Relaxed structures: Al0.8125Ga0.1875N/GaN on AlN(0001)

Each layer is strained to the substrate's lattice, and an alloy is one quasirandom cell.

A superlattice of the two layers (Al19Ga29N48), relaxed in r2SCAN:
96
Lattice="6.204 0 0 -3.102 5.3728 0 0 0 30.8179" pbc="T T T"
N 4.689 0.916 0.631
N 3.137 3.603 0.631
N 1.517 0.876 0.655
N -0.034 3.562 0.656
Al 0.002 1.792 1.271
Ga 3.103 1.791 1.275
Al -1.549 4.478 1.271
Ga 1.551 4.477 1.277
N 0 1.791 3.164
N 3.104 1.792 3.219
N -1.551 4.477 3.164
N 1.552 4.478 3.224
Al 1.547 0.893 3.781
Al 4.658 0.9 3.795
Al -0.005 3.579 3.786
Al 3.109 3.584 3.795
N 1.551 0.895 5.664
N 4.654 0.898 5.675
N -0.002 3.581 5.672
N 3.105 3.581 5.675
Al 0.002 1.789 6.272
Al 3.1 1.79 6.279
Al -1.552 4.48 6.272
Al 1.552 4.478 6.27
N 0.003 1.753 8.148
N -1.582 4.499 8.148
N 3.099 1.789 8.172
N 1.582 4.495 8.153
Al 1.549 0.894 8.78
Al 4.655 0.898 8.768
Ga -0.003 3.58 8.793
Al 3.105 3.583 8.768
N 1.518 0.876 10.673
N 4.689 0.917 10.65
N -0.033 3.563 10.736
N 3.138 3.602 10.65
Al 0.002 1.784 11.318
Ga 3.103 1.792 11.315
Al -1.556 4.483 11.318
Ga 1.56 4.483 11.325
N 0 1.787 13.21
N -1.554 4.479 13.21
N 3.103 1.792 13.264
N 1.555 4.48 13.27
Al 1.546 0.893 13.83
Al 4.659 0.9 13.842
Al -0.006 3.579 13.822
Al 3.109 3.585 13.842
N 1.549 0.894 15.713
N 4.655 0.897 15.721
N -0.003 3.58 15.708
N 3.105 3.583 15.721
Ga 0.001 1.792 16.402
Ga 3.101 1.79 16.399
Ga -1.549 4.478 16.402
Ga 1.549 4.476 16.397
N 0 1.791 18.349
N 3.101 1.79 18.347
N -1.55 4.478 18.349
N 1.55 4.477 18.346
Ga 1.551 0.895 19.022
Ga 4.653 0.895 19.02
Ga 0 3.582 19.023
Ga 3.101 3.582 19.02
N 1.55 0.895 20.971
N 4.652 0.895 20.969
N 0 3.582 20.971
N 3.101 3.582 20.969
Ga -0.001 1.79 21.644
Ga 3.102 1.791 21.644
Ga -1.552 4.477 21.644
Ga 1.551 4.477 21.644
N -0.001 1.79 23.593
N 3.102 1.791 23.593
N -1.552 4.477 23.593
N 1.551 4.477 23.593
Ga 1.551 0.895 24.265
Ga 4.652 0.895 24.268
Ga 0 3.582 24.265
Ga 3.101 3.581 24.268
N 1.551 0.895 26.213
N 4.652 0.895 26.217
N 0 3.582 26.213
N 3.101 3.581 26.217
Ga 0.001 1.791 26.886
Ga 3.1 1.79 26.891
Ga -1.551 4.478 26.886
Ga 1.549 4.476 26.891
N 0.002 1.792 28.831
N 3.099 1.789 28.841
N -1.549 4.478 28.831
N 1.547 4.475 28.841
Ga 1.547 0.893 29.515
Ga 4.655 0.897 29.504
Ga -0.004 3.58 29.515
Ga 3.104 3.583 29.504

A superlattice of the two layers (Al21Ga27N48), relaxed in r2SCAN:
96
Lattice="6.204 0 0 -3.102 5.3728 0 0 0 30.8179" pbc="T T T"
N -0.001 1.791 0.665
N 3.102 1.791 0.662
N -1.551 4.477 0.665
N 1.55 4.477 0.666
Al 1.552 0.896 1.256
Al 4.651 0.896 1.258
Al 0 3.582 1.26
Al 3.101 3.58 1.258
N 1.553 0.897 3.141
N 4.65 0.896 3.146
N 0 3.582 3.15
N 3.101 3.579 3.146
Al 0.001 1.788 3.747
Al -1.553 4.479 3.747
Al 3.1 1.79 3.758
Al 1.552 4.478 3.75
N 0.002 1.752 5.628
N -1.583 4.498 5.628
N 1.582 4.495 5.636
N 3.099 1.789 5.655
Al 1.548 0.894 6.263
Al 4.655 0.897 6.254
Ga -0.003 3.58 6.276
Al 3.105 3.583 6.254
N 4.689 0.917 8.139
N 3.138 3.602 8.139
N 1.517 0.876 8.16
N -0.033 3.563 8.223
Al 0.002 1.784 8.808
Ga 3.103 1.791 8.805
Al -1.556 4.483 8.808
Ga 1.56 4.482 8.814
N 0 1.787 10.704
N -1.554 4.479 10.704
N 3.103 1.792 10.758
N 1.554 4.479 10.764
Al 1.546 0.893 11.329
Al 4.659 0.899 11.339
Al -0.006 3.578 11.322
Al 3.109 3.585 11.339
N 1.549 0.894 13.218
N 4.656 0.898 13.224
N -0.003 3.58 13.214
N 3.105 3.583 13.224
Al 0.001 1.792 13.826
Al 3.102 1.791 13.822
Al -1.55 4.478 13.826
Al 1.55 4.477 13.819
N 0.001 1.792 15.71
N 3.101 1.791 15.707
N -1.55 4.478 15.71
N 1.55 4.477 15.706
Ga 1.551 0.896 16.397
Ga 4.653 0.895 16.394
Ga 0.001 3.582 16.396
Ga 3.102 3.582 16.394
N 1.551 0.895 18.347
N 4.653 0.895 18.346
N 0 3.582 18.347
N 3.102 3.582 18.346
Ga 0 1.791 19.021
Ga 3.102 1.791 19.021
Ga -1.551 4.477 19.021
Ga 1.551 4.477 19.021
N 0 1.791 20.973
N 3.102 1.791 20.972
N -1.551 4.477 20.973
N 1.551 4.477 20.973
Ga 1.551 0.895 21.646
Ga 4.653 0.895 21.647
Ga 0 3.582 21.646
Ga 3.102 3.582 21.647
N 1.551 0.895 23.598
N 4.653 0.895 23.598
N 0 3.582 23.598
N 3.102 3.582 23.598
Ga 0 1.791 24.272
Ga 3.102 1.791 24.272
Ga -1.551 4.477 24.272
Ga 1.551 4.477 24.271
N 0 1.791 26.223
N 3.102 1.791 26.223
N -1.551 4.477 26.223
N 1.551 4.477 26.223
Ga 1.55 0.895 26.897
Ga 4.653 0.895 26.896
Ga 0 3.582 26.896
Ga 3.102 3.582 26.896
N 1.55 0.895 28.847
N 4.653 0.895 28.847
N 0 3.582 28.847
N 3.101 3.582 28.847
Ga -0.001 1.791 29.524
Ga 3.102 1.791 29.522
Ga -1.551 4.477 29.524
Ga 1.55 4.477 29.524
